Relaxed structures from a DFT study of interstitial Mg at the perfect basal screw dislocation in GaN (P63mc)

They can include metastable forms and reference structures, such as a clean host or a free molecule. Learned potentials proposed many of the starting structures, and made any amorphous part.

The defect in the dipole's cell (Ga288MgN288), relaxed in r2SCAN:
577
Lattice="16.6421 -15.5336 1.5917 16.5744 15.5336 -1.592 0 0 12.7345" pbc="T T T"
N 23.284 7.37 -0.744
Ga 10.365 8.078 -0.617
N 12.206 7.449 -0.466
Ga 21.45 8.057 -0.535
N 21.443 10.019 -0.51
Ga 12.21 10.66 -0.484
N 21.445 4.815 -0.397
Ga 12.219 5.499 -0.405
N 17.736 7.452 -0.406
Ga 15.898 8.087 -0.394
N 15.899 10.037 -0.403
Ga 17.74 10.672 -0.404
N 15.9 4.863 -0.295
Ga 17.739 5.503 -0.305
N 17.735 12.623 -0.335
Ga 15.897 13.259 -0.311
N 12.199 2.265 -0.165
N 17.674 2.263 -0.054
Ga 15.862 2.913 -0.103
Ga 21.326 2.86 -0.066
N 26.021 2.205 0.133
Ga 29.764 2.908 0.125
N 15.901 -0.326 0.17
Ga 12.234 0.319 0.193
Ga 17.728 0.316 0.172
N 3.866 2.269 0.195
Ga 15.918 -2.273 0.319
N 21.375 -0.402 0.306
N 22.986 2.075 0.274
N 12.242 -2.915 0.388
N 17.753 -2.918 0.359
N 10.423 -0.322 0.379
Ga 10.409 -2.266 0.523
Ga 21.42 -2.324 0.474
N 10.407 -5.496 0.627
Ga 23.185 0.217 0.581
Ga 7.611 2.902 0.56
N 7.615 4.851 0.614
Ga 26.054 5.477 0.552
Ga 23.305 -4.857 0.687
N 23.287 -2.899 0.69
Ga 24.201 8.064 0.822
Ga 6.702 -4.855 0.911
N 6.689 -2.899 0.948
N 27.01 -5.503 0.952
N 24.224 4.819 0.965
Ga 9.445 5.488 0.974
N 9.431 7.441 0.962
Ga 27.019 -2.298 1.082
N 20.503 7.442 1.075
Ga 13.133 8.084 1.133
N 13.136 10.033 1.114
Ga 20.507 10.669 1.094
N 28.854 -2.926 1.199
Ga 4.854 -2.275 1.161
N 27.043 -0.352 1.247
N 13.143 4.86 1.212
Ga 20.503 5.489 1.19
N 14.973 7.452 1.199
Ga 18.664 8.084 1.175
N 18.666 10.036 1.179
Ga 14.975 10.671 1.189
Ga 6.645 0.348 1.303
N 9.392 2.251 1.253
N 18.657 4.864 1.296
Ga 14.978 5.502 1.282
N 14.975 12.62 1.267
Ga 18.66 13.261 1.263
N 4.839 -0.324 1.376
N 32.541 -0.325 1.43
Ga 28.857 0.311 1.389
Ga 13.122 2.913 1.422
Ga 1.154 0.322 1.46
N 14.947 2.27 1.505
Ga 18.583 2.913 1.521
Ga 24.027 2.948 1.487
N 20.367 2.251 1.563
N 15.018 -13.271 1.685
Ga 18.688 -12.617 1.729
Ga 14.984 0.32 1.743
N 28.801 2.261 1.689
N 13.16 -0.322 1.802
N 18.642 -0.337 1.795
Ga 20.463 0.316 1.841
Ga 4.798 2.923 1.828
Ga 26.96 2.903 1.771
N 13.193 -10.679 1.927
N 18.704 -10.667 1.893
Ga 15.026 -10.032 1.884
N 15 -2.911 1.923
Ga 18.672 -2.281 1.948
Ga 20.539 -10.026 1.993
N 15.013 -8.083 1.974
Ga 13.174 -7.444 2.028
Ga 18.695 -7.447 2.006
N 18.69 -5.501 2.012
Ga 15.008 -4.859 1.991
Ga 13.164 -2.27 1.957
Ga 9.442 0.322 1.96
N 6.59 2.239 2.019
N 20.535 -8.079 2.103
N 13.171 -5.497 2.057
Ga 20.53 -4.874 2.104
N 20.508 -2.93 2.075
N 27.009 4.843 2.089
N 9.468 -8.101 2.18
Ga 9.47 -4.855 2.228
N 9.46 -2.904 2.153
N 24.265 -0.349 2.188
Ga 6.666 5.486 2.196
Ga 24.234 -7.455 2.316
N 24.237 -5.499 2.299
Ga 24.239 -2.289 2.311
N 7.634 -5.509 2.474
Ga 26.078 -4.874 2.536
Ga 7.639 -2.255 2.528
Ga 23.248 5.53 2.547
N 23.264 7.463 2.451
N 26.069 -2.926 2.63
N 10.389 4.851 2.607
Ga 10.366 8.078 2.57
N 3.922 -2.911 2.749
N 7.684 -0.312 2.745
N 12.207 7.449 2.719
Ga 21.421 8.095 2.651
N 21.434 10.045 2.675
Ga 12.208 10.667 2.699
Ga 29.781 -2.277 2.812
Ga 26.041 0.321 2.815
Ga 10.375 2.908 2.846
N 21.425 4.866 2.794
Ga 12.22 5.499 2.781
N 17.734 7.456 2.777
Ga 15.895 8.089 2.79
N 15.898 10.039 2.78
Ga 17.738 10.676 2.778
N 17.734 12.627 2.847
N 15.898 4.864 2.889
Ga 17.734 5.507 2.88
Ga 15.896 13.262 2.873
N 2.08 -0.322 3.028
N 29.794 -0.327 2.959
Ga 3.904 0.336 3.015
Ga 31.619 0.318 3.036
N 12.198 2.267 3.025
N 23.113 2.222 3.069
N 17.683 2.269 3.139
Ga 15.866 2.915 3.087
Ga 21.328 2.911 3.084
N 17.771 -13.266 3.296
Ga 15.946 -12.621 3.286
Ga 29.768 2.918 3.279
N 15.905 -0.322 3.356
Ga 12.233 0.321 3.378
Ga 17.732 0.322 3.358
N 3.866 2.27 3.378
N 25.967 2.279 3.368
N 15.951 -10.672 3.459
Ga 12.262 -10.031 3.537
Ga 17.783 -10.028 3.49
N 17.755 -2.911 3.547
Ga 15.919 -2.27 3.503
N 21.425 -0.333 3.48
N 21.467 -10.661 3.586
N 12.243 -8.08 3.621
N 17.774 -8.08 3.59
Ga 15.936 -7.442 3.566
N 15.931 -5.495 3.583
Ga 17.769 -4.859 3.596
N 12.242 -2.912 3.572
N 10.422 -0.318 3.561
Ga 23.238 0.327 3.649
Ga 21.466 -7.449 3.713
N 21.467 -5.499 3.709
Ga 12.245 -4.857 3.652
Ga 10.41 -2.261 3.703
Ga 21.445 -2.28 3.658
Ga 7.61 2.903 3.745
Ga 26.063 5.522 3.722
Ga 10.403 -7.44 3.755
N 10.406 -5.491 3.803
N 7.615 4.852 3.798
N 23.303 -8.095 3.886
Ga 23.303 -4.859 3.876
N 23.287 -2.907 3.883
Ga 24.21 8.136 4.003
N 27.012 -5.505 4.139
Ga 6.699 -4.844 4.086
N 6.688 -2.89 4.126
N 24.237 4.888 4.101
N 9.431 7.441 4.147
Ga 27.017 -2.268 4.248
Ga 9.444 5.489 4.158
Ga 4.853 -2.271 4.34
Ga 24.227 2.95 4.349
N 20.49 7.467 4.261
Ga 13.134 8.087 4.317
N 13.135 10.036 4.297
Ga 20.498 10.688 4.28
N 28.85 -2.916 4.379
N 27.038 -0.317 4.377
N 9.39 2.252 4.439
N 13.147 4.861 4.398
Ga 20.483 5.518 4.384
N 14.974 7.454 4.385
Ga 18.652 8.096 4.36
N 18.66 10.046 4.363
Ga 14.975 10.673 4.373
Ga 18.656 13.267 4.447
Ga 6.644 0.35 4.487
N 18.654 4.868 4.48
Ga 14.983 5.503 4.47
N 14.972 12.624 4.45
N 4.838 -0.321 4.559
N 32.54 -0.322 4.614
Ga 1.153 0.325 4.643
Ga 28.861 0.318 4.555
Ga 13.129 2.914 4.61
N 14.958 2.273 4.696
N 20.436 2.278 4.724
Ga 18.622 2.918 4.699
N 15.02 -13.267 4.852
Ga 18.688 -12.616 4.911
Ga 14.988 0.324 4.929
N 28.868 2.265 4.851
Ga 27.071 2.949 4.926
N 13.164 -0.318 4.986
N 18.671 -0.32 4.973
Ga 20.496 0.339 5.025
Ga 4.797 2.924 5.012
N 13.199 -10.669 5.097
N 18.705 -10.666 5.076
Ga 15.03 -10.028 5.061
N 15.001 -2.907 5.107
Ga 13.165 -2.266 5.14
Ga 18.683 -2.269 5.129
Ga 9.442 0.322 5.146
Ga 20.539 -10.025 5.176
N 15.015 -8.079 5.154
Ga 13.178 -7.436 5.203
Ga 18.697 -7.441 5.19
N 13.173 -5.49 5.237
N 18.697 -5.492 5.195
Ga 15.01 -4.855 5.173
N 6.589 2.24 5.203
N 27.036 4.889 5.247
N 20.535 -8.079 5.286
Ga 20.536 -4.856 5.283
N 9.464 -2.887 5.334
N 20.522 -2.904 5.251
N 24.286 -0.302 5.319
N 9.468 -8.061 5.36
Ga 9.478 -4.833 5.406
Ga 6.665 5.487 5.38
Ga 24.237 -7.452 5.501
N 24.242 -5.497 5.484
Ga 24.243 -2.251 5.476
Ga 23.243 5.619 5.642
N 23.25 7.549 5.599
N 7.642 -5.457 5.655
Ga 26.079 -4.858 5.714
Ga 7.638 -2.253 5.711
N 26.07 -2.905 5.801
N 10.389 4.852 5.791
Ga 10.365 8.083 5.752
Ga 21.411 8.127 5.833
N 3.919 -2.896 5.932
N 7.683 -0.31 5.93
N 12.205 7.452 5.901
N 21.425 10.071 5.86
Ga 12.207 10.67 5.883
Ga 29.777 -2.274 5.995
Ga 26.08 0.349 5.959
N 23.205 2.263 6.017
Ga 10.375 2.909 6.03
N 21.441 4.903 5.963
Ga 12.22 5.501 5.964
N 17.737 7.456 5.966
Ga 15.898 8.089 5.976
N 15.899 10.04 5.964
Ga 17.737 10.679 5.965
N 17.734 12.63 6.032
N 29.783 -0.323 6.139
N 15.909 4.864 6.076
Ga 17.745 5.505 6.072
Ga 15.895 13.263 6.057
N 2.078 -0.317 6.212
Ga 3.903 0.337 6.199
Ga 31.614 0.32 6.22
N 12.198 2.267 6.207
Ga 21.424 2.954 6.238
N 17.729 2.275 6.322
Ga 15.895 2.914 6.271
N 17.767 -13.263 6.477
Ga 15.939 -12.619 6.465
N 15.918 -0.317 6.536
Ga 17.747 0.327 6.538
N 26.138 2.287 6.463
Ga 29.776 2.919 6.472
N 15.948 -10.67 6.641
Ga 12.234 0.322 6.563
N 3.864 2.272 6.561
Ga 12.285 -10.01 6.711
Ga 17.781 -10.027 6.672
Ga 15.936 -7.441 6.749
N 17.76 -2.906 6.724
Ga 15.924 -2.267 6.684
N 10.423 -0.316 6.747
N 21.464 -0.304 6.655
N 21.467 -10.66 6.77
N 12.256 -8.063 6.801
N 17.774 -8.079 6.77
N 15.932 -5.492 6.766
Ga 17.77 -4.855 6.777
Ga 12.252 -4.849 6.836
N 12.245 -2.905 6.756
Ga 21.462 -2.261 6.837
Ga 23.279 0.4 6.78
Ga 10.422 -7.409 6.929
Ga 21.468 -7.447 6.892
N 21.473 -5.496 6.884
Ga 10.411 -2.259 6.89
Ga 7.61 2.903 6.928
Ga 26.111 5.589 6.88
N 10.412 -5.466 6.982
N 7.615 4.852 6.981
N 23.304 -8.093 7.069
Ga 23.308 -4.848 7.053
N 23.298 -2.89 7.053
Ga 24.448 3.155 7.106
N 24.262 5.113 7.128
Ga 24.216 8.111 7.186
N 27.009 -5.497 7.319
Ga 6.698 -4.836 7.278
N 6.688 -2.883 7.313
Ga 9.443 5.491 7.341
N 9.43 7.444 7.329
Ga 27.012 -2.263 7.425
N 20.502 7.463 7.448
Ga 4.851 -2.268 7.527
Ga 13.135 8.085 7.499
Ga 18.663 8.092 7.548
N 13.136 10.035 7.478
N 18.662 10.044 7.548
Ga 20.499 10.69 7.471
N 28.847 -2.913 7.563
N 27.025 -0.313 7.559
N 9.389 2.252 7.622
N 13.148 4.861 7.58
Ga 20.518 5.508 7.577
N 14.974 7.453 7.568
Ga 14.976 10.672 7.557
N 14.973 12.622 7.634
Ga 18.656 13.267 7.633
N 4.836 -0.318 7.744
Ga 6.644 0.349 7.672
Ga 28.856 0.315 7.742
N 18.682 4.864 7.668
Ga 14.984 5.502 7.652
N 32.537 -0.321 7.797
Ga 1.151 0.326 7.828
Ga 13.132 2.914 7.788
N 14.961 2.271 7.867
N 20.541 2.279 7.914
Ga 18.687 2.912 7.886
N 15.025 -13.266 8.04
N 28.871 2.26 8.05
Ga 18.686 -12.615 8.094
N 18.681 -0.319 8.149
Ga 14.993 0.323 8.109
Ga 27.057 2.904 8.142
Ga 15.03 -10.028 8.247
N 13.168 -0.317 8.169
Ga 20.511 0.328 8.202
Ga 4.796 2.923 8.195
N 13.198 -10.668 8.282
N 18.703 -10.665 8.259
N 15.016 -8.079 8.338
N 15.004 -2.907 8.288
Ga 13.168 -2.264 8.324
Ga 18.688 -2.272 8.308
Ga 9.441 0.322 8.331
Ga 20.538 -10.024 8.359
Ga 13.179 -7.435 8.393
Ga 18.695 -7.445 8.372
N 13.173 -5.489 8.423
N 18.694 -5.498 8.376
Ga 15.01 -4.855 8.357
N 20.521 -2.923 8.41
N 6.588 2.24 8.387
N 27.019 4.858 8.43
N 20.536 -8.076 8.468
N 9.503 -8.009 8.539
Ga 20.534 -4.868 8.456
N 9.463 -2.892 8.52
N 24.251 -0.267 8.519
Ga 9.477 -4.841 8.596
Ga 6.665 5.486 8.562
Ga 24.235 -7.448 8.683
N 24.238 -5.49 8.666
Ga 24.233 -2.239 8.651
N 7.64 -5.469 8.844
Ga 23.294 5.559 8.827
N 23.27 7.496 8.803
Ga 26.074 -4.854 8.895
Ga 7.638 -2.254 8.898
Ga 10.363 8.084 8.934
N 26.062 -2.898 8.982
N 10.389 4.853 8.972
Ga 21.43 8.103 9.02
N 21.433 10.053 9.043
N 3.919 -2.895 9.121
N 7.682 -0.311 9.116
Ga 12.219 5.501 9.146
N 12.204 7.452 9.084
N 17.739 7.452 9.147
N 15.9 10.038 9.148
Ga 12.211 10.661 9.066
Ga 17.739 10.675 9.15
Ga 29.777 -2.278 9.179
Ga 26.069 0.303 9.164
Ga 10.375 2.909 9.211
N 21.479 4.851 9.156
Ga 17.748 5.5 9.25
Ga 15.9 8.087 9.159
N 17.734 12.626 9.217
Ga 15.895 13.26 9.241
N 29.784 -0.328 9.323
Ga 24.439 3.089 9.345
N 15.909 4.862 9.256
N 2.076 -0.317 9.396
Ga 3.902 0.336 9.384
Ga 31.613 0.318 9.404
N 12.198 2.265 9.385
Ga 15.893 2.912 9.44
N 17.721 2.268 9.478
Ga 21.417 2.888 9.553
N 17.768 -13.263 9.662
Ga 15.941 -12.621 9.653
N 15.918 -0.32 9.716
Ga 12.234 0.32 9.745
Ga 17.749 0.32 9.718
N 3.864 2.271 9.746
Ga 29.777 2.913 9.667
N 15.945 -10.672 9.828
N 21.375 -0.391 9.846
N 26.148 2.205 9.773
Ga 12.275 -10.026 9.902
Ga 17.78 -10.03 9.857
Ga 15.935 -7.444 9.934
N 15.931 -5.495 9.95
N 12.245 -2.907 9.939
N 17.76 -2.913 9.901
Ga 15.924 -2.269 9.867
N 10.423 -0.32 9.931
N 21.466 -10.66 9.953
N 12.255 -8.075 9.989
N 17.773 -8.083 9.954
Ga 12.251 -4.851 10.023
Ga 17.769 -4.861 9.959
Ga 21.425 -2.316 10.023
Ga 23.174 0.244 10.022
Ga 10.423 -7.414 10.131
Ga 21.468 -7.447 10.076
N 21.472 -5.494 10.067
Ga 10.41 -2.264 10.075
N 23.045 2.109 10.09
Ga 7.61 2.902 10.11
Ga 26.094 5.519 10.085
N 10.412 -5.471 10.178
Ga 23.308 -4.843 10.239
N 23.296 -2.877 10.242
N 7.615 4.851 10.164
N 23.303 -8.094 10.251
N 24.289 4.843 10.352
Ga 24.213 8.074 10.39
N 27.008 -5.495 10.501
Ga 6.703 -4.85 10.465
N 6.69 -2.894 10.5
Ga 9.444 5.489 10.523
N 9.43 7.443 10.511
Ga 27.02 -2.293 10.613
N 20.505 7.442 10.627
N 28.855 -2.926 10.747
Ga 4.854 -2.274 10.714
Ga 20.52 5.487 10.747
N 14.974 7.451 10.75
Ga 13.135 8.082 10.683
Ga 18.667 8.083 10.73
N 13.137 10.031 10.664
N 18.666 10.036 10.732
Ga 14.976 10.67 10.741
Ga 20.507 10.671 10.656
N 27.041 -0.356 10.753
N 9.39 2.25 10.804
N 13.146 4.86 10.762
N 18.67 4.862 10.849
Ga 14.982 5.5 10.831
N 14.973 12.62 10.818
Ga 18.66 13.261 10.816
N 4.837 -0.322 10.928
Ga 6.644 0.348 10.855
Ga 28.859 0.308 10.926
N 32.535 -0.323 10.983
Ga 1.15 0.323 11.013
N 14.958 2.27 11.043
Ga 13.13 2.913 10.967
N 20.38 2.234 11.119
Ga 18.601 2.909 11.076
N 15.027 -13.269 11.228
N 28.871 2.254 11.244
Ga 18.685 -12.617 11.28
N 18.645 -0.342 11.344
Ga 14.991 0.321 11.289
N 18.702 -10.666 11.444
Ga 15.026 -10.032 11.434
N 13.166 -0.32 11.351
Ga 20.472 0.3 11.399
Ga 4.797 2.922 11.379
Ga 27.063 2.912 11.366
N 13.191 -10.674 11.474
Ga 20.538 -10.025 11.543
N 15.015 -8.083 11.524
Ga 15.009 -4.859 11.541
N 15.003 -2.911 11.471
Ga 13.167 -2.268 11.508
Ga 18.672 -2.285 11.497
Ga 9.441 0.321 11.513
Ga 18.692 -7.451 11.556
Ga 13.177 -7.443 11.578
N 13.172 -5.495 11.608
N 18.687 -5.505 11.56
Ga 20.527 -4.885 11.647
N 20.503 -2.946 11.608
Mg 24.34 2.108 11.635
N 6.59 2.239 11.57
N 27.016 4.85 11.645
N 9.489 -8.068 11.726
N 20.535 -8.077 11.651
N 9.461 -2.902 11.706
Ga 6.665 5.485 11.746
N 24.238 -5.495 11.848
Ga 9.473 -4.852 11.786
N 24.275 -0.265 11.764
Ga 24.234 -7.452 11.866
Ga 24.241 -2.245 11.857
N 7.637 -5.5 12.035
Ga 23.299 5.375 12.034
Ga 26.075 -4.862 12.084
Ga 7.638 -2.257 12.082
N 26.067 -2.907 12.177
N 10.388 4.851 12.156
N 3.922 -2.909 12.305
N 7.683 -0.314 12.299
Ga 29.776 -2.28 12.364
Ga 26.143 0.241 12.388
Ga 10.376 2.908 12.394
N 29.779 -0.33 12.515
N 2.079 -0.322 12.579
Ga 3.904 0.335 12.567
Ga 31.61 0.315 12.591
N 17.766 -13.265 12.849
Ga 15.937 -12.624 12.842
N 15.944 -10.675 13.013
Ga 17.779 -10.032 13.042
N 21.467 -10.661 13.136
Ga 12.271 -10.028 13.095
N 17.772 -8.085 13.141
Ga 15.934 -7.446 13.119
N 15.929 -5.498 13.135
Ga 17.767 -4.865 13.146
N 12.25 -8.08 13.175
Ga 12.245 -4.862 13.206
Ga 21.466 -7.451 13.262
Ga 10.409 -7.446 13.317
N 21.466 -5.5 13.258
N 23.303 -8.095 13.435
